Relaxed structures: Pm-3m ScPt3(100) on P-3m1 CaZn2P2(10-11)

4 cells of ScPt3(100) on 2 of CaZn2P2(10-11), with [010] along [1-210]; the film is strained by +0.8% and −4.1% in the plane and +2.0% along its normal. The learned potential PET-MAD placed the film on the substrate, for up to three pairs of terminations. DFT then relaxed up to 6 Å on each side of the interface, with the rest of the substrate held and the rest of the film rigid, and the same atoms of each slab alone.

The interface (16 Ca, 32 P, 36 Pt, 12 Sc and 32 Zn atoms), relaxed in r2SCAN+rVV10:
128
Lattice="4.0037 0 0 0 15.2485 0 0 0 48" pbc="T T F"
Zn 2.001 0.919 6.696
Zn 4.003 8.544 6.696
P 4.003 2.108 6.859
P 2.001 9.732 6.859
Ca 1.998 4.2 7.133
Ca 3.999 11.824 7.133
P 3.999 6.285 7.279
P 1.997 13.909 7.279
Zn 1.999 7.332 8.147
Zn 4.001 14.956 8.147
Zn 0.001 2.478 9.271
Zn 2.002 10.103 9.271
P 2.001 3.659 9.986
P 4.002 11.283 9.986
Ca 4.002 5.782 10.213
Ca 2 13.406 10.213
P 4.001 0.269 10.465
P 1.999 7.893 10.465
Zn 2.002 1.433 11.131
Zn 0 9.057 11.131
Zn 2.002 4.094 12.367
Zn 0 11.719 12.367
P 0 5.247 13.076
P 2.002 12.872 13.076
Ca 2.002 7.364 13.293
Ca 0 14.988 13.293
P 2.002 1.857 13.51
P 0 9.481 13.51
Zn 0 3.01 14.219
Zn 2.002 10.634 14.219
Zn 0 5.671 15.455
Zn 2.002 13.295 15.455
P 2.002 6.824 16.164
P 0 14.449 16.164
Ca 2.002 1.317 16.381
Ca 0 8.941 16.381
P 0 3.433 16.598
P 2.002 11.058 16.598
Zn 2.002 4.587 17.307
Zn 0 12.211 17.307
Zn 2.002 7.248 18.543
Zn 0 14.872 18.543
P 2.002 0.777 19.252
P 0 8.401 19.252
Ca 0 2.894 19.469
Ca 2.002 10.518 19.469
P 2.002 5.01 19.686
P 0 12.635 19.686
Zn 0 6.163 20.395
Zn 2.002 13.788 20.395
Zn 2.002 1.201 21.631
Zn 0 8.825 21.631
P 0 2.354 22.34
P 2.002 9.978 22.34
Ca 2.002 4.471 22.557
Ca 0 12.095 22.557
P 0 6.587 22.774
P 2.002 14.211 22.774
Zn 0 0.116 23.483
Zn 2.002 7.74 23.483
Zn 0.016 2.798 24.712
Zn 1.989 10.422 24.712
P 2.029 3.936 25.453
P 3.98 11.56 25.453
Ca 0.028 6.051 25.671
Ca 1.977 13.675 25.67
P 3.997 0.539 25.819
P 2.012 8.164 25.82
Zn 1.993 1.677 26.499
Zn 0.012 9.302 26.501
Zn 2.073 4.49 27.817
Zn 3.938 12.113 27.817
Ca 0.068 0.069 28.657
P 0.078 5.626 28.653
Ca 1.94 7.694 28.658
P 1.93 13.25 28.65
P 2.105 2.136 28.887
P 3.906 9.761 28.889
Zn 0.155 3.331 29.218
Zn 1.852 10.957 29.222
Pt 0.863 5.549 30.988
Pt 1.155 13.174 30.988
Pt 1.109 1.661 31.1
Pt 0.908 9.284 31.102
Pt 2.942 3.658 31.338
Pt 2.944 7.416 31.274
Pt 3.08 11.283 31.337
Pt 3.077 15.041 31.276
Sc 3.019 1.724 33.18
Pt 0.977 3.658 33.208
Sc 2.987 5.556 33.184
Pt 1.009 7.45 33.197
Sc 3.003 9.348 33.179
Pt 1.042 11.282 33.207
Sc 3.036 13.179 33.184
Pt 1.01 15.074 33.197
Pt 1.008 1.729 35.221
Pt 2.998 3.636 35.206
Pt 0.997 5.545 35.224
Pt 3.01 7.449 35.22
Pt 1.011 9.354 35.22
Pt 3.025 11.261 35.206
Pt 1.023 13.169 35.224
Pt 3.014 15.073 35.22
Sc 3.011 1.727 37.234
Pt 1.01 3.636 37.228
Sc 3.011 5.539 37.234
Pt 1.01 7.448 37.228
Sc 3.011 9.351 37.234
Pt 1.01 11.26 37.228
Sc 3.011 13.164 37.234
Pt 1.01 15.072 37.228
Pt 1.01 1.729 39.259
Pt 3.012 3.633 39.268
Pt 1.01 5.541 39.259
Pt 3.012 7.445 39.268
Pt 1.01 9.353 39.259
Pt 3.012 11.257 39.268
Pt 1.01 13.165 39.259
Pt 3.012 15.07 39.268
Pt 1.005 3.634 41.25
Pt 1.005 7.446 41.25
Pt 1.005 11.258 41.25
Pt 1.005 15.07 41.25
Sc 3.011 1.727 41.362
Sc 3.011 5.539 41.362
Sc 3.011 9.351 41.362
Sc 3.011 13.164 41.362

The slab of P-3m1 CaZn2P2(10-11) alone (16 Ca, 32 P and 32 Zn atoms), relaxed in r2SCAN+rVV10:
80
Lattice="4.0037 0 0 0 15.2485 0 0 0 35.84" pbc="T T F"
Zn 2.001 0.919 6.697
Zn 4.003 8.544 6.697
P 4.003 2.108 6.859
P 2.001 9.732 6.859
Ca 1.998 4.2 7.134
Ca 3.999 11.824 7.134
P 3.999 6.285 7.279
P 1.997 13.909 7.279
Zn 1.999 7.332 8.148
Zn 4.001 14.956 8.148
Zn 0.001 2.478 9.271
Zn 2.002 10.103 9.271
P 2.001 3.659 9.986
P 4.002 11.283 9.986
Ca 4.002 5.782 10.214
Ca 2 13.406 10.214
P 4.001 0.269 10.465
P 1.999 7.893 10.465
Zn 2.002 1.433 11.131
Zn 0 9.057 11.131
Zn 2.002 4.094 12.368
Zn 0 11.719 12.368
P 0 5.247 13.077
P 2.002 12.872 13.077
Ca 2.002 7.364 13.293
Ca 0 14.988 13.293
P 2.002 1.857 13.51
P 0 9.481 13.51
Zn 0 3.01 14.219
Zn 2.002 10.634 14.219
Zn 0 5.671 15.456
Zn 2.002 13.295 15.456
P 2.002 6.824 16.165
P 0 14.449 16.165
Ca 2.002 1.317 16.381
Ca 0 8.941 16.381
P 0 3.433 16.598
P 2.002 11.058 16.598
Zn 2.002 4.587 17.307
Zn 0 12.211 17.307
Zn 2.002 7.248 18.544
Zn 0 14.872 18.544
P 2.002 0.777 19.253
P 0 8.401 19.253
Ca 0 2.894 19.47
Ca 2.002 10.518 19.47
P 2.002 5.01 19.686
P 0 12.635 19.686
Zn 0 6.163 20.395
Zn 2.002 13.788 20.395
Zn 2.002 1.201 21.632
Zn 0 8.825 21.632
P 0 2.354 22.341
P 2.002 9.978 22.341
Ca 2.002 4.471 22.558
Ca 0 12.095 22.558
P 0 6.587 22.774
P 2.002 14.211 22.774
Zn 0 0.116 23.483
Zn 2.002 7.74 23.483
Zn 0.001 2.774 24.716
Zn 2.003 10.398 24.716
P 2.003 3.924 25.403
P 0.002 11.548 25.403
Ca 0.002 6.054 25.639
Ca 2.003 13.678 25.639
P 0.002 0.548 25.871
P 2.004 8.172 25.871
Zn 2.004 1.709 26.6
Zn 0.002 9.333 26.6
Zn 2.004 4.506 27.719
Zn 0.002 12.131 27.719
P 0.002 5.539 28.582
P 2.004 13.164 28.582
Ca 0.002 0.011 28.724
Ca 2.004 7.635 28.724
P 2.004 2.083 29.01
P 0.003 9.707 29.01
Zn 0.003 3.277 29.148
Zn 2.004 10.901 29.148

The strained slab of Pm-3m ScPt3(100) alone (36 Pt and 12 Sc atoms), relaxed in r2SCAN+rVV10:
48
Lattice="4.0037 0 0 0 15.2485 0 0 0 24" pbc="T T F"
Pt 1.012 1.7 6.931
Pt 3.014 3.606 6.933
Pt 1.012 5.512 6.931
Pt 3.014 7.418 6.933
Pt 1.012 9.324 6.931
Pt 3.014 11.23 6.933
Pt 1.012 13.136 6.931
Pt 3.014 15.042 6.933
Sc 3.014 1.7 8.842
Sc 3.014 5.512 8.842
Sc 3.014 9.324 8.842
Sc 3.014 13.136 8.842
Pt 1.012 3.606 8.886
Pt 1.012 7.418 8.886
Pt 1.012 11.23 8.886
Pt 1.012 15.042 8.886
Pt 1.013 1.7 10.902
Pt 3.015 3.606 10.897
Pt 1.013 5.513 10.902
Pt 3.015 7.418 10.897
Pt 1.013 9.325 10.902
Pt 3.014 11.23 10.897
Pt 1.012 13.137 10.902
Pt 3.015 15.043 10.897
Sc 3.015 1.699 12.917
Pt 1.013 3.608 12.91
Sc 3.015 5.511 12.917
Pt 1.013 7.42 12.91
Sc 3.015 9.323 12.917
Pt 1.013 11.232 12.91
Sc 3.015 13.135 12.917
Pt 1.013 15.044 12.91
Pt 1.013 1.701 14.942
Pt 1.013 5.513 14.942
Pt 1.013 9.325 14.942
Pt 1.013 13.137 14.942
Pt 3.015 3.605 14.951
Pt 3.015 7.417 14.951
Pt 3.015 11.229 14.951
Pt 3.015 15.041 14.951
Pt 1.009 3.606 16.933
Pt 1.009 7.418 16.933
Pt 1.009 11.23 16.933
Pt 1.009 15.042 16.933
Sc 3.014 1.699 17.045
Sc 3.014 5.511 17.045
Sc 3.014 9.323 17.045
Sc 3.014 13.135 17.045

The interface (16 Ca, 32 P, 36 Pt, 12 Sc and 32 Zn atoms), relaxed in r2SCAN+rVV10:
128
Lattice="4.0037 0 0 0 15.2485 0 0 0 48" pbc="T T F"
Zn 2.001 0.919 6.625
Zn 4.003 8.544 6.625
P 4.003 2.108 6.788
P 2.001 9.732 6.788
Ca 1.998 4.2 7.062
Ca 3.999 11.824 7.062
P 3.999 6.285 7.208
P 1.997 13.909 7.208
Zn 1.999 7.332 8.076
Zn 4.001 14.956 8.076
Zn 0.001 2.478 9.2
Zn 2.002 10.103 9.2
P 2.001 3.659 9.915
P 4.002 11.283 9.915
Ca 4.002 5.782 10.142
Ca 2 13.406 10.142
P 4.001 0.269 10.393
P 1.999 7.893 10.393
Zn 2.002 1.433 11.06
Zn 0 9.057 11.06
Zn 2.002 4.094 12.296
Zn 0 11.719 12.296
P 0 5.247 13.005
P 2.002 12.872 13.005
Ca 2.002 7.364 13.222
Ca 0 14.988 13.222
P 2.002 1.857 13.439
P 0 9.481 13.439
Zn 0 3.01 14.148
Zn 2.002 10.634 14.148
Zn 0 5.671 15.384
Zn 2.002 13.295 15.384
P 2.002 6.824 16.093
P 0 14.449 16.093
Ca 2.002 1.317 16.31
Ca 0 8.941 16.31
P 0 3.433 16.527
P 2.002 11.058 16.527
Zn 2.002 4.587 17.236
Zn 0 12.211 17.236
Zn 2.002 7.248 18.472
Zn 0 14.872 18.472
P 2.002 0.777 19.181
P 0 8.401 19.181
Ca 0 2.894 19.398
Ca 2.002 10.518 19.398
P 2.002 5.01 19.615
P 0 12.635 19.615
Zn 0 6.163 20.324
Zn 2.002 13.788 20.324
Zn 2.002 1.201 21.56
Zn 0 8.825 21.56
P 0 2.354 22.269
P 2.002 9.978 22.269
Ca 2.002 4.471 22.486
Ca 0 12.095 22.486
P 0 6.587 22.703
P 2.002 14.211 22.703
Zn 0 0.116 23.412
Zn 2.002 7.74 23.412
Zn 0.003 2.771 24.618
Zn 2.004 10.439 24.679
P 2.004 3.865 25.361
P 0.002 11.625 25.413
Ca 0.003 6.05 25.534
P 2.005 8.128 25.715
Ca 2.004 13.694 25.669
P 0.002 0.589 25.834
Zn 0.003 9.268 26.33
Zn 2.005 1.735 26.596
Zn 2.006 4.484 27.634
Zn 0.003 12.07 27.854
P 0.004 5.453 28.408
P 0.004 9.74 28.591
Ca 0.004 15.243 28.591
Ca 2.007 7.62 28.683
P 2.005 13.287 28.853
Zn 2.006 10.835 29.286
P 2.007 1.86 29.457
Zn 0.006 3.379 29.509
Pt 2.01 14.743 31.048
Pt 2.01 3.426 31.319
Sc 0.008 5.572 31.273
Sc 0.008 9.148 31.267
Sc 0.01 12.721 31.326
Sc 0.009 1.442 31.519
Pt 2.01 7.33 31.534
Pt 2.011 10.932 31.687
Pt 0.009 3.393 33.326
Pt 0.009 14.769 33.289
Pt 2.011 1.418 33.357
Pt 2.011 5.264 33.357
Pt 2.011 12.968 33.413
Pt 0.009 7.201 33.479
Pt 0.009 11.016 33.542
Pt 2.011 9.092 33.592
Sc 0.009 1.471 35.409
Pt 2.011 3.36 35.397
Sc 0.009 5.254 35.425
Pt 2.011 14.826 35.428
Pt 2.011 7.143 35.477
Sc 0.009 9.082 35.497
Pt 2.011 11.037 35.494
Sc 0.009 12.946 35.457
Pt 2.011 1.469 37.463
Pt 0.009 3.376 37.464
Pt 2.011 5.281 37.463
Pt 0.009 7.188 37.464
Pt 2.011 9.093 37.463
Pt 0.009 11 37.464
Pt 2.011 12.905 37.463
Pt 0.009 14.812 37.464
Sc 0.011 1.469 39.519
Pt 2.011 3.376 39.457
Sc 0.011 5.281 39.519
Pt 2.011 7.188 39.457
Sc 0.011 9.094 39.519
Pt 2.011 11.001 39.457
Sc 0.011 12.906 39.519
Pt 2.011 14.813 39.457
Pt 2.009 1.47 41.42
Pt 0.009 3.375 41.413
Pt 2.009 5.282 41.42
Pt 0.009 7.188 41.413
Pt 2.009 9.094 41.42
Pt 0.009 11 41.413
Pt 2.009 12.906 41.42
Pt 0.009 14.812 41.413

The strained slab of Pm-3m ScPt3(100) alone (36 Pt and 12 Sc atoms), relaxed in r2SCAN+rVV10:
48
Lattice="4.0037 0 0 0 15.2485 0 0 0 24" pbc="T T F"
Sc 0.02 1.414 7.026
Sc 0.02 5.226 7.026
Sc 0.02 9.038 7.026
Sc 0.02 12.85 7.026
Pt 2.021 3.32 7.085
Pt 2.021 7.132 7.085
Pt 2.021 10.944 7.085
Pt 2.021 14.756 7.085
Pt 0.019 3.32 9.043
Pt 0.02 7.132 9.043
Pt 0.02 10.944 9.043
Pt 0.02 14.756 9.043
Pt 2.021 1.414 9.068
Pt 2.021 5.226 9.068
Pt 2.021 9.038 9.068
Pt 2.021 12.85 9.068
Sc 0.02 1.414 11.073
Pt 2.022 3.32 11.073
Sc 0.02 5.226 11.073
Pt 2.022 7.132 11.073
Sc 0.02 9.038 11.073
Pt 2.022 10.944 11.073
Sc 0.02 12.85 11.073
Pt 2.022 14.756 11.073
Pt 2.021 1.414 13.088
Pt 0.02 3.32 13.089
Pt 2.021 5.226 13.088
Pt 0.02 7.132 13.089
Pt 2.021 9.038 13.088
Pt 0.02 10.944 13.089
Pt 2.021 12.85 13.088
Pt 0.02 14.757 13.089
Sc 0.021 1.414 15.145
Pt 2.021 3.321 15.082
Sc 0.021 5.226 15.145
Pt 2.021 7.133 15.082
Sc 0.021 9.038 15.145
Pt 2.021 10.945 15.082
Sc 0.021 12.85 15.145
Pt 2.021 14.757 15.082
Pt 2.019 1.414 17.045
Pt 0.019 3.32 17.038
Pt 2.019 5.226 17.045
Pt 0.019 7.132 17.038
Pt 2.019 9.039 17.045
Pt 0.019 10.944 17.038
Pt 2.019 12.851 17.045
Pt 0.019 14.756 17.038
